Relaxed surfaces of Al3Hf7B20 (P6/mmm)

Miller indices refer to the conventional cell with roughly a = 3.1 Å, c = 34.4 Å. A slab's termination, or an adsorbate's site, needn't be the most stable one. Unless it was free, the lattice is the bulk crystal's, which may come from another functional.

A (0001) slab with Al2B8Hf3 beyond the crystal's formula (5 Al, 28 B and 10 Hf atoms), relaxed in r2SCAN:
43
Lattice="3.0864 0 0 -1.5432 2.6729 0 0 0 63.3986" pbc="T T F"
Al 0 0 7.479
B 1.543 0.891 9.134
B 0 1.782 9.134
Hf 0 0 10.939
B 1.543 0.891 12.682
B 0 1.782 12.682
Hf 0 0 14.435
B 1.543 0.891 16.186
B 0 1.782 16.186
Hf 0 0 17.923
B 1.543 0.891 19.753
B 0 1.782 19.753
Al 0 0 21.367
B 1.543 0.891 22.979
B 0 1.782 22.979
Hf 0 0 24.812
B 1.543 0.891 26.532
B 0 1.782 26.532
Hf 0 0 28.253
B 1.543 0.891 30.088
B 0 1.782 30.088
Al 0 0 31.699
B 1.543 0.891 33.311
B 0 1.782 33.311
Hf 0 0 35.145
B 1.543 0.891 36.866
B 0 1.782 36.866
Hf 0 0 38.587
B 1.543 0.891 40.42
B 0 1.782 40.42
Al 0 0 42.032
B 1.543 0.891 43.645
B 0 1.782 43.645
Hf 0 0 45.475
B 1.543 0.891 47.212
B 0 1.782 47.212
Hf 0 0 48.964
B 1.543 0.891 50.716
B 0 1.782 50.716
Hf 0 0 52.459
B 1.543 0.891 54.265
B 0 1.782 54.265
Al 0 0 55.92

A (0001) slab with Al beyond the crystal's formula (4 Al, 20 B and 7 Hf atoms), relaxed in r2SCAN:
31
Lattice="3.0864 0 0 -1.5432 2.6729 0 0 0 49.5316" pbc="T T F"
Al 0 0 7.473
B 1.543 0.891 9.125
B 0 1.782 9.125
Hf 0 0 10.933
B 1.543 0.891 12.663
B 0 1.782 12.663
Hf 0 0 14.386
B 1.543 0.891 16.219
B 0 1.782 16.219
Al 0 0 17.836
B 1.543 0.891 19.446
B 0 1.782 19.446
Hf 0 0 21.277
B 1.543 0.891 23.014
B 0 1.782 23.014
Hf 0 0 24.766
B 1.543 0.891 26.517
B 0 1.782 26.517
Hf 0 0 28.255
B 1.543 0.891 30.085
B 0 1.782 30.085
Al 0 0 31.696
B 1.543 0.891 33.312
B 0 1.782 33.312
Hf 0 0 35.145
B 1.543 0.891 36.868
B 0 1.782 36.868
Hf 0 0 38.599
B 1.543 0.891 40.406
B 0 1.782 40.406
Al 0 0 42.059

A (0001) slab with Al3B12Hf4 beyond the crystal's formula (6 Al, 32 B and 11 Hf atoms), relaxed in r2SCAN:
49
Lattice="3.0864 0 0 -1.5432 2.6729 0 0 0 70.1963" pbc="T T F"
Al 0 0 7.486
B 1.543 0.891 9.138
B 0 1.782 9.138
Hf 0 0 10.946
B 1.543 0.891 12.674
B 0 1.782 12.674
Hf 0 0 14.396
B 1.543 0.891 16.229
B 0 1.782 16.229
Al 0 0 17.844
B 1.543 0.891 19.451
B 0 1.782 19.451
Hf 0 0 21.285
B 1.543 0.891 23.005
B 0 1.782 23.005
Hf 0 0 24.725
B 1.543 0.891 26.557
B 0 1.782 26.557
Al 0 0 28.169
B 1.543 0.891 29.781
B 0 1.782 29.781
Hf 0 0 31.61
B 1.543 0.891 33.347
B 0 1.782 33.347
Hf 0 0 35.098
B 1.543 0.891 36.849
B 0 1.782 36.849
Hf 0 0 38.586
B 1.543 0.891 40.415
B 0 1.782 40.415
Al 0 0 42.028
B 1.543 0.891 43.639
B 0 1.782 43.639
Hf 0 0 45.472
B 1.543 0.891 47.191
B 0 1.782 47.191
Hf 0 0 48.912
B 1.543 0.891 50.745
B 0 1.782 50.745
Al 0 0 52.353
B 1.543 0.891 53.967
B 0 1.782 53.967
Hf 0 0 55.8
B 1.543 0.891 57.522
B 0 1.782 57.522
Hf 0 0 59.251
B 1.543 0.891 61.059
B 0 1.782 61.059
Al 0 0 62.71

A (0001) slab (6 Al, 40 B and 14 Hf atoms), relaxed in r2SCAN:
60
Lattice="3.0864 0 0 0 5.3458 0 0 0 49.5316" pbc="T T F"
Al 0 0 7.717
B 0 1.778 9.127
B 0 3.568 9.127
B 1.543 0.896 9.189
B 1.543 4.449 9.189
Hf 0 0 10.925
Hf 1.543 2.673 10.865
B 1.543 0.894 12.653
B 0 1.784 12.65
B 0 3.561 12.65
B 1.543 4.451 12.653
Hf 0 0 14.389
Hf 1.543 2.673 14.388
B 1.543 0.891 16.219
B 0 1.782 16.22
B 0 3.564 16.22
B 1.543 4.455 16.219
Al 0 0 17.833
Al 1.543 2.673 17.832
B 1.543 0.891 19.447
B 0 1.782 19.447
B 0 3.564 19.447
B 1.543 4.455 19.447
Hf 0 0 21.277
Hf 1.543 2.673 21.277
B 1.543 0.891 23.014
B 0 1.782 23.014
B 0 3.564 23.014
B 1.543 4.455 23.014
Hf 0 0 24.766
Hf 1.543 2.673 24.766
B 1.543 0.891 26.517
B 0 1.782 26.518
B 0 3.564 26.518
B 1.543 4.455 26.517
Hf 0 0 28.255
Hf 1.543 2.673 28.255
B 1.543 0.891 30.085
B 0 1.782 30.085
B 0 3.564 30.085
B 1.543 4.455 30.085
Al 0 0 31.7
Al 1.543 2.673 31.699
B 1.543 0.891 33.312
B 0 1.782 33.313
B 0 3.564 33.313
B 1.543 4.455 33.312
Hf 0 0 35.144
Hf 1.543 2.673 35.142
B 1.543 0.889 36.881
B 0 1.778 36.878
B 0 3.567 36.878
B 1.543 4.457 36.881
Hf 1.543 2.673 38.606
Hf 0 0 38.667
B 0 1.776 40.343
B 0 3.569 40.343
B 1.543 0.895 40.405
B 1.543 4.451 40.405
Al 1.543 2.673 41.814
